Relaxed structures from a DFT study of H in place of O at the 180° domain wall on (010) in polar orthorhombic (Pca21) Hf0.5Zr0.5O2

They can include metastable forms and reference structures, such as a clean host or a free molecule. Learned potentials proposed many of the starting structures, and made any amorphous part.

The defect with the wall at one place (HHf28O111Zr28, charge +1), relaxed in r2SCAN+rVV10:
168
Lattice="5.0629 5.2509 0 -5.0629 5.2509 0 0.001 0.0001 35.2089" pbc="T T T"
O -1.227 1.376 0.222
O -3.775 6.509 0.226
O 1.288 6.509 0.226
O -1.227 6.627 0.222
Hf 0.065 2.808 1.146
Hf 0.065 8.059 1.146
Zr -2.467 5.079 1.153
Zr 2.595 5.08 1.152
O -3.124 3.279 2.109
O 1.939 3.279 2.109
O -0.582 4.561 2.138
O -0.582 9.812 2.137
O -0.565 1.941 2.883
O -3.108 5.904 2.908
O 1.955 5.904 2.909
O -0.566 7.192 2.882
Hf 0.089 0.181 3.844
Hf 0.09 5.432 3.844
Zr -2.442 7.712 3.837
Zr 2.621 7.712 3.837
O -1.177 3.87 4.824
O -3.723 4.021 4.821
O 1.34 4.022 4.822
O -1.176 9.121 4.822
O -1.165 1.24 5.233
O 1.351 1.401 5.234
O -1.165 6.489 5.232
O 1.351 6.654 5.234
Hf 0.084 2.803 6.171
Zr -2.45 5.095 6.176
Zr 2.616 5.094 6.179
Hf 0.081 8.055 6.171
O -3.15 3.31 7.174
O 1.92 3.306 7.169
O -0.607 4.54 7.2
O -0.6 9.797 7.196
O -0.582 1.93 7.9
O -3.126 5.924 7.926
O 1.933 5.928 7.922
O -0.589 7.18 7.896
Hf 0.1 0.176 8.871
Hf 0.092 5.433 8.864
Zr -2.438 7.72 8.863
Zr 2.634 7.725 8.857
O -1.177 3.869 9.883
O -3.709 4.038 9.886
O 1.34 4.035 9.854
O -1.168 9.115 9.864
O -1.147 1.233 10.26
O -1.149 6.483 10.267
O -3.693 6.659 10.278
O 1.37 6.671 10.263
Hf 0.093 2.803 11.203
Zr -2.431 5.105 11.233
Zr 2.614 5.108 11.197
Hf 0.096 8.048 11.193
O 1.932 3.311 12.185
O -0.624 9.773 12.239
O -3.164 3.339 12.259
O -0.6 4.533 12.26
O -0.58 1.907 12.917
O -0.568 7.166 12.918
O 1.952 5.926 12.952
O -3.125 5.959 13.007
Hf 0.108 0.137 13.864
Hf 0.119 5.42 13.926
Zr 2.671 7.723 13.904
Zr -2.377 7.766 13.857
O -1.112 3.819 14.921
O 1.394 4.006 14.889
O -1.107 9.091 14.896
O -3.667 4.132 14.964
H 1.397 1.484 15.236
O -1.024 1.199 15.309
O -1.2 6.468 15.282
O 1.396 6.674 15.286
Hf 0.128 2.793 16.307
Zr -2.342 5.035 16.335
Zr 2.678 5.082 16.282
Hf 0.126 8.047 16.289
O 1.967 3.257 17.201
O -3.106 3.269 17.264
O -0.551 4.49 17.283
O -0.597 9.75 17.297
O -3.187 5.948 17.907
O -0.591 7.109 17.938
O -0.595 1.889 17.962
O 1.941 5.895 17.979
Hf 0.099 0.153 18.991
Hf 0.125 5.408 19.012
Zr -2.413 7.703 18.972
Zr 2.643 7.687 18.995
O -1.132 3.836 19.927
O -3.68 4.015 19.922
O 1.389 4.001 19.919
O -1.135 9.08 19.935
O -1.15 1.212 20.342
O -1.154 6.469 20.324
O -3.69 6.628 20.312
O 1.362 6.62 20.339
Hf 0.118 2.779 21.321
Zr -2.416 5.066 21.331
Zr 2.648 5.058 21.34
Hf 0.114 8.037 21.328
O -3.087 3.258 22.249
O 1.975 3.255 22.252
O -0.539 4.545 22.271
O -0.545 9.794 22.281
O -0.571 1.915 23.018
O -3.115 5.889 23.043
O 1.952 5.886 23.049
O -0.574 7.162 23.016
Hf 0.076 0.168 24.025
Hf 0.076 5.416 24.021
Zr -2.457 7.687 24.021
Zr 2.607 7.689 24.019
O 1.296 3.866 24.933
O -1.221 3.99 24.933
O 3.842 3.989 24.935
O 1.296 9.118 24.932
O -1.193 1.248 25.384
O -1.193 6.497 25.382
O -3.74 6.61 25.381
O 1.322 6.61 25.379
Hf 0.032 2.796 26.329
Zr -2.497 5.063 26.337
Zr 2.565 5.064 26.337
Hf 0.032 8.046 26.329
O -1.847 3.259 27.264
O -4.389 4.553 27.292
O 0.673 4.553 27.292
O -1.848 8.51 27.264
O 0.669 1.923 28.042
O 0.669 7.174 28.041
O -1.85 5.894 28.067
O 3.212 5.893 28.067
Hf 0.016 0.167 29.028
Hf 0.016 5.418 29.028
Zr -2.516 7.699 29.023
Zr 2.547 7.699 29.023
O 1.272 3.86 29.974
O -1.245 4.004 29.971
O 3.818 4.004 29.971
O 1.272 9.11 29.974
O -1.241 1.378 30.396
O -3.788 6.486 30.393
O 1.275 6.486 30.394
O -1.241 6.629 30.396
Hf 0.013 2.796 31.35
Zr -2.518 5.075 31.358
Zr 2.545 5.075 31.358
Hf 0.013 8.048 31.35
O -1.856 3.271 32.3
O 0.662 4.557 32.324
O -1.856 8.522 32.3
O 0.662 9.808 32.324
O 0.672 1.934 33.074
O -1.851 5.895 33.103
O 3.212 5.895 33.103
O 0.672 7.185 33.074
Hf 0.027 0.18 34.048
Hf 0.027 5.431 34.048
Zr -2.503 7.701 34.044
Zr 2.56 7.701 34.044
O -1.199 3.885 34.984
O -3.746 4 34.986
O 1.317 4 34.986
O -1.199 9.136 34.984
